Relaxed structures from a DFT study of an O vacancy holding one H in amorphous InGaZnO4

They can include metastable forms and reference structures, such as a clean host or a free molecule. Learned potentials proposed many of the starting structures, and made any amorphous part.

A periodic cell (Ga24HIn24O95Zn24, charge -1), relaxed in HSE06:
168
Lattice="12.9591 0 0 0 12.9591 0 0 0 12.9591" pbc="T T T"
O 7.521 0.34 0.1
O 3.337 5.762 0.247
Zn 1.115 10.179 0.206
O 10.353 0.606 0.306
In 5.367 6.202 0.335
Zn 8.962 8.122 0.537
In 10.235 2.628 0.572
Zn 11.219 9.799 0.564
In 12.039 6.917 0.965
O 0.435 0.936 1.111
Zn 11.817 12.729 1.137
O 9.586 4.449 1.242
O 7.737 6.787 1.18
O 2.655 9.693 1.233
O 12.589 10.954 1.336
O 6.62 2.53 1.47
In 2.539 4.322 1.562
O 10.561 8.276 1.647
In 4.268 11.003 1.609
O 6.029 9.587 1.651
O 8.942 11.398 1.738
O 3.464 12.909 1.667
Ga 7.091 0.797 1.846
O 3.972 2.918 2.009
Zn 1.621 12.663 2.137
O 5.53 5.368 2.192
O 0.816 6.978 2.231
Ga 7.322 10.772 2.282
O 0.656 3.939 2.396
O 6.168 12.264 2.44
O 10.97 2.523 2.596
Ga 5.604 3.572 2.604
In 2.229 8.346 2.682
Ga 3.653 1.345 2.85
O 11.488 5.945 2.951
Ga 7.718 6.373 2.987
O 8.453 0.981 3.083
In 12.894 2.047 3.073
O 4.099 7.692 3.076
Zn 9.809 12.489 3.204
O 11.698 12.603 3.176
In 10.174 4.313 3.291
Ga 0.367 5.532 3.268
Ga 12.535 10.944 3.271
O 1.376 11.242 3.39
O 1.911 1.292 3.501
O 2.834 5.209 3.537
O 8.156 4.683 3.64
Zn 10.631 7.88 3.645
Ga 4.573 6.003 3.806
O 4.191 10.705 3.812
In 5.481 9.008 3.876
O 7.333 10.015 3.933
O 11.859 9.445 4.036
O 5.021 1.308 4.093
O 6.326 6.965 4.078
O 8.803 7.386 4.169
O 5.364 4.108 4.406
Zn 5.186 12.321 4.379
O 1.904 8.877 4.676
Ga 2.422 10.812 4.923
In 8.031 1.052 5.038
O 0.515 5.452 5.086
O 12.931 1.752 5.151
O 9.423 12.064 5.157
Zn 7.153 4.488 5.25
Ga 1.743 1.161 5.449
O 10.843 4.083 5.367
O 3.009 12.608 5.401
Zn 8.161 10.636 5.502
In 2.415 4.751 5.608
O 11.275 7.259 5.627
Ga 7.453 7.681 5.55
O 4.011 6.268 5.705
O 6.737 12.462 5.693
In 12.858 8.957 5.828
In 4.868 2.538 5.9
O 2.761 2.711 5.868
Ga 11.824 5.514 5.93
O 7.06 2.639 5.998
O 5.917 8.739 5.994
O 0.651 10.923 5.99
Zn 11.448 2.347 6.199
In 3.018 8.071 6.331
O 9.564 1.482 6.495
O 7.08 6.027 6.523
O 8.613 8.954 6.502
O 3.37 10.14 6.585
Ga 10.192 8.045 6.93
Ga 9.913 12.596 6.854
O 1.141 7.909 7.151
O 1.374 0.391 7.281
Ga 5.32 6.013 7.319
O 11.354 9.405 7.315
O 4.752 1.004 7.429
Ga 0.133 11.919 7.377
In 3.367 12.152 7.431
O 4.803 4.199 7.463
Ga 6.329 12.801 7.46
O 11.531 12.832 7.596
Zn 8.139 2.418 7.666
O 2.08 5.094 7.711
O 12.184 5.49 7.718
In 5.301 9.428 7.941
O 4.279 7.455 7.996
O 5.304 11.461 8.05
O 8.716 11.75 7.98
O 12.482 2.512 8.124
O 9.625 6.863 8.193
Zn 8.092 5.708 8.334
Zn 8.556 9.868 8.518
O 7.148 0.99 8.604
Zn 1.398 1.771 8.642
In 0.818 6.569 8.646
Ga 3.369 4.219 8.656
O 8.362 3.876 8.815
Ga 12.184 4.115 8.885
O 6.249 6.037 9.092
O 6.98 9.002 9.089
O 0.025 11.117 9.095
Zn 11.646 1.043 9.223
Zn 11.768 9.587 9.197
O 3.014 2.538 9.279
O 2.67 12.31 9.378
In 4.91 1.499 9.54
Zn 8.561 0.09 9.603
O 9.889 1.562 9.617
O 12.262 7.71 9.807
O 4.088 9.471 9.773
O 9.869 9.283 9.934
O 10.814 4.461 10.089
In 3.997 7.458 10.13
Ga 9.386 3.232 10.184
O 0.448 4.681 10.172
O 3.861 5.214 10.187
In 10.287 7.064 10.188
Zn 6.986 7.531 10.273
Ga 1.056 12.072 10.259
O 0.346 0.865 10.438
Zn 5.903 4.642 10.387
O 1.973 7.088 10.414
O 5.893 2.782 10.732
O 5.113 12.814 10.677
O 8.442 6.425 10.823
In 3.777 11.208 10.816
H 8.626 12.412 11.028
Zn 0.445 7.682 11.418
In 2.183 5.134 11.538
Ga 12.021 4.832 11.633
Ga 9.107 9.657 11.643
O 1.76 11.269 11.711
O 5.493 7.66 11.753
O 8.787 3.22 11.918
Zn 6.382 12.183 11.907
O 7.501 10.538 11.989
O 10.763 6.174 12.212
In 0.639 1.971 12.283
O 11.894 3.126 12.325
O 6.543 4.852 12.294
O 10.3 10.969 12.275
Zn 6.79 2.811 12.438
O 0.361 5.882 12.514
O 2.074 3.34 12.593
In 8.611 5.343 12.629
Zn 6.037 9.377 12.593
O 4.847 10.938 12.567
O 12.773 8.71 12.828
Ga 9.096 12.245 12.929

A periodic cell (Ga24HIn24O95Zn24, charge +1), relaxed in r2SCAN:
168
Lattice="12.9591 0 0 0 12.9591 0 0 0 12.9591" pbc="T T T"
Ga 9.217 12.331 0.124
Zn 1.097 10.162 0.185
O 3.396 5.75 0.262
In 5.435 6.175 0.335
Zn 8.758 8.239 0.316
Zn 11.162 9.836 0.43
O 10.412 0.687 0.505
In 10.286 2.711 0.655
In 12.002 6.94 0.911
O 0.504 0.945 1.134
O 7.618 6.828 1.125
Zn 11.906 12.728 1.143
O 2.662 9.645 1.158
O 9.643 4.546 1.312
O 12.567 10.928 1.315
O 6.655 2.519 1.427
O 10.392 8.3 1.379
In 4.289 10.906 1.548
O 6.32 12.272 1.533
O 3.453 12.819 1.491
In 2.552 4.318 1.558
O 6.11 9.532 1.706
O 9.056 11.43 1.77
O 3.997 2.899 2.004
Zn 1.645 12.584 2.089
O 0.817 6.983 2.176
Ga 7.383 10.82 2.165
Ga 6.731 0.914 2.314
O 5.589 5.369 2.253
O 0.669 3.94 2.412
Ga 5.619 3.572 2.603
Ga 3.697 1.245 2.672
O 10.981 2.537 2.693
In 2.24 8.336 2.657
O 11.471 6.04 2.94
Ga 7.685 6.408 2.932
In 12.94 2.015 3.082
O 4.144 7.767 3.066
O 8.327 0.948 3.206
Ga 0.338 5.561 3.228
Ga 12.537 10.93 3.244
Zn 9.859 12.63 3.186
O 11.768 12.636 3.211
In 10.196 4.358 3.351
O 1.402 11.189 3.363
O 2.023 1.216 3.494
O 2.922 5.225 3.512
Zn 10.603 7.917 3.531
O 5.315 0.994 3.61
O 8.182 4.761 3.669
Ga 4.596 6.096 3.791
O 4.192 10.735 3.764
In 5.565 9.079 3.877
O 8.768 7.536 4.022
O 11.872 9.393 3.958
O 7.149 10.528 3.958
O 6.339 6.998 4.104
O 5.464 3.9 4.455
Zn 5.076 12.248 4.648
O 1.947 8.848 4.679
Ga 2.456 10.781 4.901
O 0.564 5.458 5.045
O 9.449 12.058 5.076
In 8.044 0.976 5.204
O 0.089 1.803 5.174
Zn 7.231 4.397 5.263
Ga 1.854 1.171 5.431
O 10.864 4.069 5.395
O 3.165 12.611 5.44
In 2.474 4.737 5.548
Ga 7.514 7.633 5.54
Zn 8.226 10.558 5.522
O 11.296 7.201 5.592
O 4.101 6.25 5.7
In 12.902 8.909 5.763
O 2.904 2.69 5.859
Ga 11.894 5.48 5.917
O 0.712 10.911 5.946
O 6.562 12.599 5.881
O 6.076 8.841 5.986
Zn 11.512 2.353 6.189
In 4.984 2.645 6.163
O 7.153 2.616 6.204
In 3.056 8.027 6.352
O 9.7 1.408 6.542
O 7.168 5.983 6.517
O 8.73 8.826 6.457
O 3.459 10.135 6.577
Ga 10.105 12.518 6.719
Ga 10.313 7.941 6.961
O 1.172 7.918 7.16
O 1.423 0.379 7.257
O 11.436 9.359 7.279
Ga 5.441 6.028 7.381
Ga 0.217 11.865 7.376
In 3.326 12.127 7.51
O 4.85 4.252 7.581
O 2.094 5.129 7.637
O 8.844 11.363 7.568
O 4.756 1.15 7.713
O 12.171 5.476 7.715
O 11.582 12.692 7.698
Ga 6.193 12.907 7.666
Zn 8.3 2.204 7.854
In 5.319 9.485 7.926
O 4.39 7.455 8.008
O 12.375 2.452 8.137
H 8.345 12.029 8.11
Zn 8.219 5.566 8.258
O 9.612 6.897 8.319
O 5.222 11.526 8.29
Zn 8.639 9.528 8.413
O 7.63 0.512 8.589
Zn 1.272 1.765 8.63
In 0.816 6.557 8.644
Ga 3.327 4.292 8.666
O 8.444 3.768 8.878
Ga 12.161 4.094 8.88
O 6.461 6.004 9.13
O 6.972 9.025 9.108
O 0.238 11.038 9.069
Zn 11.906 9.573 9.15
Zn 11.559 0.964 9.278
O 2.787 2.668 9.343
O 2.735 12.514 9.472
O 4.005 9.5 9.705
O 12.318 7.712 9.808
O 9.867 1.406 9.943
In 4.457 1.523 9.871
O 10.009 9.331 9.883
O 10.822 4.428 10.112
O 0.471 4.667 10.132
In 4.011 7.495 10.148
O 3.928 5.225 10.181
Ga 9.458 3.162 10.294
Zn 5.936 4.579 10.335
In 10.328 7.175 10.303
Zn 7.016 7.547 10.302
Ga 1.101 12.094 10.294
Zn 8.486 12.949 10.316
O 0.309 0.845 10.435
O 2.004 7.061 10.405
O 5.932 2.705 10.66
In 3.824 11.192 10.837
Ga 9.033 10.584 10.95
O 4.843 0.034 11.142
O 8.526 7.032 11.358
Zn 0.52 7.694 11.422
In 2.233 5.13 11.541
Ga 12.088 4.821 11.615
O 5.479 7.623 11.722
O 1.805 11.258 11.729
O 8.824 3.265 12.009
O 7.843 0.276 12.236
O 6.594 4.823 12.236
O 10.814 6.122 12.186
O 10.36 11.123 12.218
In 0.669 1.965 12.274
O 7.999 9.707 12.313
Zn 6.842 2.771 12.385
O 11.931 3.134 12.354
Zn 6.104 12.463 12.442
O 0.417 5.883 12.506
O 5.002 10.778 12.51
O 2.141 3.314 12.58
Zn 6.141 9.256 12.602
In 8.632 5.371 12.69
O 12.739 8.724 12.776

A periodic cell (Ga24HIn24O95Zn24, charge +1), relaxed in HSE06:
168
Lattice="12.9591 0 0 0 12.9591 0 0 0 12.9591" pbc="T T T"
Ga 9.206 12.336 0.127
Zn 1.105 10.158 0.189
O 3.407 5.744 0.251
In 5.441 6.163 0.33
Zn 8.764 8.23 0.328
Zn 11.187 9.844 0.427
O 10.395 0.69 0.524
In 10.304 2.711 0.647
In 12.018 6.954 0.9
O 0.495 0.963 1.148
O 7.629 6.817 1.131
O 2.652 9.654 1.196
Zn 11.896 12.747 1.183
O 9.63 4.522 1.307
O 12.582 10.94 1.319
O 6.642 2.524 1.438
O 10.412 8.299 1.369
O 6.304 12.285 1.534
O 3.432 12.813 1.493
In 2.567 4.334 1.552
In 4.274 10.911 1.554
O 6.078 9.549 1.71
O 9.018 11.431 1.764
O 3.989 2.905 1.983
Zn 1.631 12.596 2.12
O 5.573 5.372 2.248
O 0.819 6.999 2.181
Ga 7.35 10.829 2.167
Ga 6.723 0.921 2.317
O 0.696 3.964 2.403
Ga 3.69 1.254 2.647
Ga 5.6 3.578 2.601
O 11.023 2.565 2.672
In 2.243 8.336 2.675
O 11.478 6.036 2.917
Ga 7.7 6.425 2.94
In 0.012 2.063 3.081
O 4.136 7.783 3.103
O 8.309 0.946 3.221
Ga 0.341 5.573 3.221
Ga 12.528 10.921 3.246
Zn 9.825 12.6 3.193
O 11.731 12.601 3.218
In 10.21 4.359 3.337
O 1.38 11.21 3.397
O 2.033 1.234 3.494
O 2.938 5.221 3.512
Zn 10.61 7.909 3.529
O 5.295 1.002 3.585
O 8.218 4.794 3.685
Ga 4.598 6.108 3.792
O 4.189 10.742 3.768
In 5.557 9.091 3.892
O 8.763 7.564 4.025
O 11.877 9.388 3.975
O 7.158 10.498 3.954
O 6.34 7.001 4.096
O 5.471 3.889 4.451
Zn 5.044 12.276 4.645
O 1.939 8.849 4.683
Ga 2.446 10.774 4.911
O 0.574 5.443 5.031
O 9.436 12.048 5.088
In 8.034 0.981 5.208
O 0.102 1.803 5.159
Zn 7.231 4.403 5.25
Ga 1.865 1.181 5.433
O 10.892 4.065 5.373
In 2.483 4.745 5.545
Ga 7.503 7.63 5.541
Zn 8.291 10.501 5.475
O 3.152 12.609 5.454
O 11.301 7.184 5.596
O 4.09 6.26 5.702
O 2.919 2.703 5.849
In 12.902 8.912 5.776
Ga 11.912 5.472 5.914
O 6.535 12.65 5.86
O 6.07 8.83 5.988
O 0.722 10.893 5.986
Zn 11.523 2.348 6.183
O 7.149 2.623 6.198
In 4.99 2.662 6.178
In 3.056 8.029 6.351
O 9.688 1.406 6.524
O 7.159 5.987 6.517
O 8.735 8.807 6.464
O 3.451 10.122 6.573
Ga 10.086 12.525 6.724
Ga 10.315 7.915 6.962
O 1.176 7.896 7.144
O 1.426 0.382 7.257
O 11.433 9.331 7.279
Ga 5.443 6.034 7.394
Ga 0.212 11.881 7.382
In 3.318 12.102 7.505
O 4.845 4.264 7.582
O 2.096 5.123 7.634
O 8.85 11.373 7.585
Ga 6.187 12.911 7.648
O 4.768 1.166 7.722
O 12.193 5.462 7.71
O 11.581 12.717 7.666
Zn 8.291 2.204 7.848
In 5.33 9.477 7.931
O 4.39 7.459 8.01
O 12.39 2.454 8.149
H 8.343 12.031 8.121
O 5.218 11.518 8.231
Zn 8.214 5.561 8.262
O 9.627 6.876 8.323
Zn 8.641 9.54 8.414
O 7.618 0.51 8.577
Zn 1.287 1.752 8.645
In 0.822 6.554 8.636
Ga 3.324 4.291 8.666
O 8.468 3.762 8.873
Ga 12.179 4.093 8.885
O 6.46 6.003 9.132
O 6.977 9.014 9.1
Zn 11.889 9.568 9.148
O 0.188 11.063 9.078
Zn 11.566 0.964 9.276
O 2.811 2.66 9.338
O 2.716 12.46 9.45
O 4.038 9.499 9.717
O 12.315 7.699 9.797
O 9.872 1.4 9.944
In 4.487 1.535 9.861
O 10.002 9.315 9.893
O 10.845 4.405 10.117
O 0.481 4.675 10.135
In 4.008 7.499 10.145
O 3.917 5.228 10.179
Ga 9.47 3.154 10.29
In 10.33 7.173 10.301
Zn 7.024 7.548 10.314
Ga 1.092 12.084 10.296
Zn 8.48 12.941 10.31
Zn 5.922 4.591 10.353
O 2.01 7.063 10.39
O 0.325 0.842 10.46
O 5.925 2.716 10.675
In 3.808 11.187 10.836
Ga 9.017 10.568 10.962
O 4.836 0.021 11.1
O 8.54 6.993 11.347
Zn 0.51 7.679 11.406
In 2.235 5.137 11.541
Ga 12.098 4.821 11.615
O 5.467 7.612 11.724
O 1.804 11.235 11.713
O 8.839 3.271 12.002
O 7.831 0.268 12.236
O 6.606 4.829 12.244
O 10.835 6.127 12.181
O 10.334 11.114 12.234
In 0.674 1.971 12.29
O 7.982 9.663 12.301
Zn 6.859 2.781 12.392
O 11.947 3.139 12.363
Zn 6.085 12.465 12.43
O 0.426 5.888 12.502
O 4.974 10.787 12.514
O 2.129 3.328 12.577
Zn 6.116 9.264 12.604
In 8.641 5.365 12.694
O 12.753 8.723 12.768

A periodic cell (Ga24HIn24O95Zn24, charge +1), relaxed in r2SCAN:
168
Lattice="12.9591 0 0 0 12.9591 0 0 0 12.9591" pbc="T T T"
Zn 1.057 10.221 0.136
Ga 9.107 12.171 0.172
O 3.342 5.747 0.3
In 5.349 6.257 0.417
O 10.12 0.655 0.526
Zn 11.244 9.761 0.508
In 10.18 2.708 0.667
Zn 8.854 8.305 0.676
In 11.986 6.872 0.947
O 7.043 12.501 0.978
O 0.351 0.929 1.141
O 2.577 9.549 1.093
O 7.618 6.893 1.173
Zn 11.694 12.762 1.203
O 12.571 11.01 1.297
O 9.465 4.51 1.356
O 3.399 12.797 1.394
O 6.737 2.605 1.475
In 4.103 10.851 1.476
In 2.528 4.295 1.593
O 10.504 8.283 1.598
O 6.016 9.656 1.658
O 9.131 11.133 1.818
O 4.039 2.896 1.978
Zn 1.568 12.622 2.047
Ga 7.343 10.88 2.062
Ga 6.88 0.938 2.205
O 0.793 6.899 2.2
O 5.617 5.407 2.314
O 0.653 3.925 2.452
Ga 3.715 1.212 2.576
Ga 5.624 3.598 2.638
In 2.176 8.293 2.647
O 10.936 2.541 2.666
O 4.133 7.767 2.917
O 11.43 5.981 2.985
Ga 7.631 6.444 2.984
In 12.893 2.029 3.064
O 8.38 0.811 3.23
Ga 12.532 10.918 3.225
O 11.632 12.55 3.24
O 5.387 0.795 3.346
Ga 0.285 5.521 3.287
O 1.385 11.223 3.332
O 2.043 1.241 3.417
In 10.134 4.334 3.372
Zn 9.756 12.307 3.378
O 2.911 5.219 3.524
Zn 10.606 7.895 3.636
O 4.091 10.706 3.683
O 8.154 4.84 3.766
Ga 4.546 6.151 3.789
In 5.506 9.125 3.802
O 6.88 10.868 3.819
O 8.704 7.647 4.033
O 11.917 9.375 3.961
O 6.276 7.114 4.138
O 5.441 3.871 4.47
Zn 5.145 12.174 4.549
O 1.94 8.854 4.663
Ga 2.436 10.808 4.872
O 0.058 1.738 5.125
O 0.522 5.479 5.098
In 8.046 1.005 5.206
Zn 7.168 4.495 5.344
O 9.275 11.959 5.302
Ga 1.85 1.171 5.369
O 10.868 4.035 5.404
O 3.185 12.624 5.354
Zn 7.785 10.654 5.546
In 2.445 4.769 5.577
O 11.215 7.222 5.645
Ga 7.526 7.737 5.572
O 4.053 6.308 5.672
O 2.855 2.713 5.827
In 12.88 8.943 5.781
O 6.231 9.172 5.896
O 0.729 10.927 5.939
O 6.597 12.558 5.883
Ga 11.825 5.494 5.956
O 7.111 2.655 6.141
Zn 11.504 2.299 6.205
In 4.932 2.644 6.167
In 2.993 8.06 6.369
O 7.135 6.112 6.539
O 8.708 8.961 6.518
O 3.489 10.155 6.549
O 9.592 1.444 6.625
Ga 10.266 8.048 7.028
Ga 9.857 12.523 6.967
O 1.428 0.393 7.198
O 1.123 7.939 7.183
O 11.432 9.446 7.264
Ga 0.168 11.925 7.321
Ga 5.441 6.052 7.4
In 3.389 12.207 7.44
O 4.755 1.049 7.543
O 4.829 4.275 7.555
O 11.515 12.74 7.639
O 2.093 5.17 7.668
O 12.15 5.46 7.748
Ga 6.387 12.817 7.696
Zn 8.161 2.407 7.804
In 5.283 9.52 7.932
O 4.387 7.521 7.95
O 12.459 2.442 8.097
O 8.508 11.857 8.074
Zn 8.485 9.864 8.34
O 5.263 11.543 8.3
O 9.684 7.006 8.408
Zn 1.393 1.75 8.612
Zn 8.255 5.752 8.643
Ga 3.319 4.294 8.683
In 0.753 6.576 8.673
O 7.09 1.081 8.852
Ga 12.184 4.053 8.886
O 8.384 3.862 8.952
O 0.176 11.129 9.038
O 6.324 6.077 9.134
Zn 11.876 9.659 9.127
Zn 11.609 1.002 9.235
O 6.938 9.123 9.16
O 2.949 2.609 9.28
O 2.716 12.486 9.4
In 4.809 1.56 9.664
O 3.981 9.504 9.71
O 9.887 9.674 9.706
Zn 8.473 0.062 9.8
O 12.278 7.823 9.835
O 9.873 1.399 9.856
O 10.854 4.274 10.137
O 0.471 4.648 10.148
In 3.959 7.498 10.114
O 3.864 5.266 10.194
Ga 9.397 3.136 10.301
Zn 6.973 7.627 10.322
Ga 1.099 12.127 10.255
O 0.323 0.884 10.429
Zn 5.88 4.718 10.423
O 1.95 7.083 10.412
In 10.287 7.389 10.448
O 5.797 2.877 10.835
In 3.813 11.25 10.762
O 8.434 6.516 10.858
O 4.989 0.022 10.96
Ga 9.152 10.216 11.283
Zn 0.478 7.714 11.444
O 8.15 11.993 11.431
Ga 12.016 4.774 11.626
In 2.182 5.135 11.564
O 5.414 7.62 11.722
O 1.804 11.306 11.703
O 8.732 3.204 12.014
H 10.176 8.539 11.958
Zn 6.273 12.292 12.102
In 0.624 1.962 12.289
O 6.537 4.944 12.333
O 10.736 6.042 12.266
O 10.417 11.067 12.325
O 11.875 3.106 12.433
O 7.913 9.41 12.394
Zn 6.713 2.976 12.494
O 0.346 5.869 12.483
O 4.954 10.821 12.484
O 2.077 3.323 12.63
Zn 6.009 9.239 12.602
In 8.611 5.412 12.665
O 12.805 8.676 12.891

A periodic cell (Ga24HIn24O95Zn24, charge +1), relaxed in HSE06:
168
Lattice="12.9591 0 0 0 12.9591 0 0 0 12.9591" pbc="T T T"
Zn 1.057 10.219 0.136
Ga 9.122 12.175 0.159
O 3.355 5.729 0.272
In 5.354 6.229 0.396
O 10.124 0.654 0.536
Zn 11.262 9.765 0.497
In 10.201 2.701 0.67
Zn 8.855 8.3 0.67
In 11.996 6.891 0.938
O 6.986 12.529 0.99
O 2.559 9.574 1.129
O 0.35 0.947 1.165
O 7.64 6.875 1.171
O 12.576 11.013 1.304
Zn 11.697 12.777 1.252
O 9.459 4.478 1.352
O 3.382 12.792 1.403
O 6.714 2.619 1.484
In 4.092 10.857 1.476
In 2.539 4.305 1.573
O 10.513 8.29 1.588
O 5.999 9.68 1.654
O 9.082 11.146 1.79
O 4.027 2.9 1.958
Ga 7.299 10.926 2.057
Zn 1.561 12.633 2.085
Ga 6.862 0.961 2.216
O 0.785 6.934 2.208
O 5.591 5.42 2.303
O 0.673 3.951 2.43
Ga 3.712 1.22 2.561
Ga 5.597 3.613 2.632
O 10.969 2.559 2.658
In 2.167 8.313 2.668
O 4.117 7.802 2.928
O 11.435 5.975 2.962
Ga 7.643 6.466 2.987
In 12.925 2.083 3.065
O 8.353 0.817 3.246
Ga 12.518 10.903 3.228
O 5.367 0.805 3.342
Ga 0.291 5.538 3.271
O 11.586 12.502 3.252
O 2.057 1.257 3.424
In 10.143 4.339 3.359
O 1.357 11.243 3.37
Zn 9.713 12.288 3.383
O 2.917 5.218 3.5
Zn 10.61 7.896 3.636
O 4.08 10.712 3.682
O 8.181 4.872 3.768
Ga 4.528 6.185 3.772
In 5.5 9.143 3.8
O 6.856 10.888 3.814
O 8.701 7.67 4.029
O 11.927 9.364 3.983
O 6.271 7.141 4.111
O 5.448 3.853 4.462
Zn 5.134 12.186 4.542
O 1.934 8.864 4.671
Ga 2.429 10.804 4.882
O 0.073 1.741 5.108
O 0.527 5.459 5.077
In 8.036 1.011 5.215
Zn 7.163 4.501 5.321
O 9.249 11.951 5.307
Ga 1.864 1.184 5.371
O 10.887 4.028 5.385
O 3.177 12.619 5.37
Zn 7.76 10.66 5.546
In 2.453 4.785 5.559
O 4.013 6.332 5.639
O 11.216 7.198 5.649
Ga 7.523 7.743 5.564
O 2.868 2.732 5.818
In 12.884 8.949 5.799
Ga 11.839 5.48 5.95
O 6.247 9.19 5.885
O 6.585 12.589 5.885
O 0.749 10.911 5.984
O 7.104 2.66 6.143
Zn 11.514 2.292 6.196
In 4.934 2.666 6.176
In 2.997 8.062 6.368
O 7.113 6.124 6.505
O 8.714 8.925 6.53
O 9.579 1.434 6.614
O 3.496 10.137 6.554
Ga 10.269 8.014 7.031
Ga 9.854 12.519 6.958
O 1.433 0.404 7.199
O 1.132 7.923 7.172
O 11.433 9.41 7.268
Ga 0.17 11.944 7.325
Ga 5.488 6.056 7.442
In 3.377 12.192 7.438
O 4.83 4.298 7.549
O 4.739 1.075 7.56
O 11.521 12.768 7.593
O 2.092 5.168 7.655
O 12.167 5.446 7.741
Ga 6.333 12.854 7.683
Zn 8.151 2.403 7.803
O 4.409 7.513 7.949
In 5.29 9.517 7.935
O 12.462 2.445 8.111
O 8.558 11.827 8.086
Zn 8.495 9.839 8.338
O 5.25 11.54 8.257
O 9.712 6.992 8.434
Zn 1.394 1.758 8.616
Ga 3.318 4.305 8.668
Zn 8.31 5.724 8.749
In 0.757 6.574 8.661
O 7.101 1.06 8.84
Ga 12.193 4.056 8.894
O 8.427 3.829 8.968
O 0.127 11.166 9.05
O 6.936 9.107 9.148
Zn 11.868 9.656 9.124
Zn 11.618 0.989 9.229
O 6.361 6.06 9.153
O 2.954 2.621 9.273
O 2.701 12.448 9.386
In 4.785 1.564 9.683
O 4.004 9.497 9.715
O 9.882 9.655 9.725
Zn 8.48 0.03 9.78
O 12.286 7.816 9.83
O 9.891 1.36 9.888
O 0.475 4.661 10.15
In 3.959 7.499 10.109
O 10.875 4.24 10.154
O 3.863 5.27 10.182
Ga 9.426 3.095 10.316
Zn 6.986 7.63 10.347
Ga 1.091 12.126 10.258
Zn 5.863 4.705 10.434
O 1.961 7.077 10.393
O 0.337 0.883 10.456
In 10.302 7.404 10.463
O 5.788 2.861 10.843
In 3.797 11.236 10.761
O 4.976 -0.001 10.929
O 8.461 6.503 10.862
Ga 9.132 10.215 11.282
Zn 0.48 7.696 11.431
O 8.139 11.988 11.45
Ga 12.027 4.771 11.635
In 2.181 5.132 11.552
O 5.402 7.61 11.726
O 1.802 11.283 11.684
O 8.749 3.19 12.019
H 10.204 8.52 11.97
Zn 6.25 12.293 12.106
In 0.623 1.96 12.307
O 6.56 4.944 12.326
O 10.751 6.034 12.277
O 7.901 9.345 12.336
O 10.401 11.052 12.318
O 11.889 3.106 12.446
Zn 6.737 2.978 12.493
O 0.356 5.872 12.482
O 4.932 10.818 12.482
O 2.066 3.327 12.616
Zn 5.996 9.242 12.605
In 8.631 5.399 12.67
O 12.814 8.675 12.873
